Relaxed surfaces of FeMn3Co4Sb2 (I4/mmm)

Miller indices refer to the conventional cell with roughly a = 4.1 Å, c = 17.6 Å. A slab's termination, or an adsorbate's site, needn't be the most stable one. Unless it was free, the lattice is the bulk crystal's, which may come from another functional.

A (001) slab (8 Co, 2 Fe, 6 Mn and 4 Sb atoms, net moment 39.7 μB), relaxed in r2SCAN:
20
Lattice="4.0732 0 0 0 4.0732 0 0 0 29.2218" pbc="T T F"
Sb 0 0 7.085
Mn 2.037 2.037 7.324
Co 2.037 0 8.785
Co 0 2.037 8.785
Fe 0 0 10.182
Mn 2.037 2.037 10.194
Co 2.037 0 11.593
Co 0 2.037 11.593
Mn 2.037 2.037 13.095
Sb 0 0 13.258
Sb 2.037 2.037 15.963
Mn 0 0 16.127
Co 2.037 0 17.628
Co 0 2.037 17.628
Mn 0 0 19.028
Fe 2.037 2.037 19.04
Co 2.037 0 20.437
Co 0 2.037 20.437
Mn 0 0 21.898
Sb 2.037 2.037 22.137

A (001) slab (4 Co, 1 Fe, 3 Mn and 2 Sb atoms, net moment 20.1 μB), relaxed in r2SCAN:
10
Lattice="4.0732 0 0 0 4.0732 0 0 0 20.3928" pbc="T T F"
Sb 0 0 7.093
Mn 2.037 2.037 7.328
Co 2.037 0 8.789
Co 0 2.037 8.789
Fe 0 0 10.196
Mn 2.037 2.037 10.196
Co 2.037 0 11.604
Co 0 2.037 11.604
Mn 2.037 2.037 13.065
Sb 0 0 13.3

A (001) slab with H added as an adsorbate (16 Co, 4 Fe, 1 H, 12 Mn and 8 Sb atoms, net moment 79.1 μB), relaxed in r2SCAN with the first 24 atoms held:
41
Lattice="8.1464 0 0 0 8.1464 0 0 0 20.3928" pbc="T T F"
Sb 0 0 5.843
Sb 4.073 0 5.843
Sb 0 4.073 5.843
Sb 4.073 4.073 5.843
Mn 2.037 2.037 6.078
Mn 6.11 2.037 6.078
Mn 2.037 6.11 6.078
Mn 6.11 6.11 6.078
Co 2.037 0 7.539
Co 6.11 0 7.539
Co 0 2.037 7.539
Co 4.073 2.037 7.539
Co 2.037 4.073 7.539
Co 6.11 4.073 7.539
Co 0 6.11 7.539
Co 4.073 6.11 7.539
Fe 0 0 8.946
Fe 4.073 0 8.946
Mn 2.037 2.037 8.946
Mn 6.11 2.037 8.946
Fe 0 4.073 8.946
Fe 4.073 4.073 8.946
Mn 2.037 6.11 8.946
Mn 6.11 6.11 8.946
Co 2.037 0.002 10.344
Co 6.11 0 10.344
Co 0.002 2.037 10.344
Co 4.071 2.037 10.344
Co 2.037 4.071 10.344
Co 6.11 4.073 10.344
Co 0 6.11 10.344
Co 4.073 6.11 10.344
Mn 6.11 2.037 11.801
Mn 2.037 6.11 11.801
Mn 6.11 6.11 11.804
Mn 2.037 2.037 11.876
Sb 0.007 0.007 12.042
Sb 4.066 0.007 12.042
Sb 0.007 4.066 12.042
Sb 4.066 4.066 12.042
H 2.037 2.037 13.503

A (001) slab with CO added as an adsorbate (1 C, 16 Co, 4 Fe, 12 Mn, 1 O and 8 Sb atoms, net moment 79.6 μB), relaxed in r2SCAN with the first 24 atoms held:
42
Lattice="8.1464 0 0 0 8.1464 0 0 0 20.3928" pbc="T T F"
Sb 0 0 5.843
Sb 4.073 0 5.843
Sb 0 4.073 5.843
Sb 4.073 4.073 5.843
Mn 2.037 2.037 6.078
Mn 6.11 2.037 6.078
Mn 2.037 6.11 6.078
Mn 6.11 6.11 6.078
Co 2.037 0 7.539
Co 6.11 0 7.539
Co 0 2.037 7.539
Co 4.073 2.037 7.539
Co 2.037 4.073 7.539
Co 6.11 4.073 7.539
Co 0 6.11 7.539
Co 4.073 6.11 7.539
Fe 0 0 8.946
Fe 4.073 0 8.946
Mn 2.037 2.037 8.946
Mn 6.11 2.037 8.946
Fe 0 4.073 8.946
Fe 4.073 4.073 8.946
Mn 2.037 6.11 8.946
Mn 6.11 6.11 8.946
Co 2.037 0.001 10.344
Co 2.037 4.072 10.344
Co 4.074 6.11 10.344
Co 8.145 6.11 10.343
Co 6.11 0.012 10.361
Co 4.085 2.037 10.361
Co 8.135 2.037 10.361
Co 6.11 4.062 10.361
Mn 2.037 2.037 11.805
Mn 2.037 6.11 11.806
Mn 6.11 6.111 11.805
Mn 6.111 2.038 11.902
Sb 0.009 4.084 12.035
Sb 4.065 4.083 12.036
Sb 0.011 8.137 12.035
Sb 4.064 8.139 12.035
C 6.122 2.047 13.943
O 6.126 2.052 15.08

A (001) slab (16 Co, 4 Fe, 12 Mn and 8 Sb atoms, net moment 79.9 μB), relaxed in r2SCAN with the first 24 atoms held:
40
Lattice="8.1464 0 0 0 8.1464 0 0 0 20.3928" pbc="T T F"
Sb 0 0 5.843
Sb 4.073 0 5.843
Sb 0 4.073 5.843
Sb 4.073 4.073 5.843
Mn 2.037 2.037 6.078
Mn 6.11 2.037 6.078
Mn 2.037 6.11 6.078
Mn 6.11 6.11 6.078
Co 2.037 0 7.539
Co 6.11 0 7.539
Co 0 2.037 7.539
Co 4.073 2.037 7.539
Co 2.037 4.073 7.539
Co 6.11 4.073 7.539
Co 0 6.11 7.539
Co 4.073 6.11 7.539
Fe 0 0 8.946
Fe 4.073 0 8.946
Mn 2.037 2.037 8.946
Mn 6.11 2.037 8.946
Fe 0 4.073 8.946
Fe 4.073 4.073 8.946
Mn 2.037 6.11 8.946
Mn 6.11 6.11 8.946
Co 2.037 0 10.35
Co 2.037 4.073 10.35
Co 6.11 4.073 10.35
Co 0 6.11 10.35
Co 4.073 6.11 10.35
Co 6.11 0.001 10.35
Co 0 2.037 10.35
Co 4.074 2.037 10.35
Mn 2.037 2.037 11.811
Mn 6.111 2.038 11.813
Mn 2.037 6.11 11.811
Mn 6.11 6.111 11.811
Sb 0.001 0 12.048
Sb 4.073 0.002 12.048
Sb 0 4.075 12.048
Sb 4.074 4.073 12.048
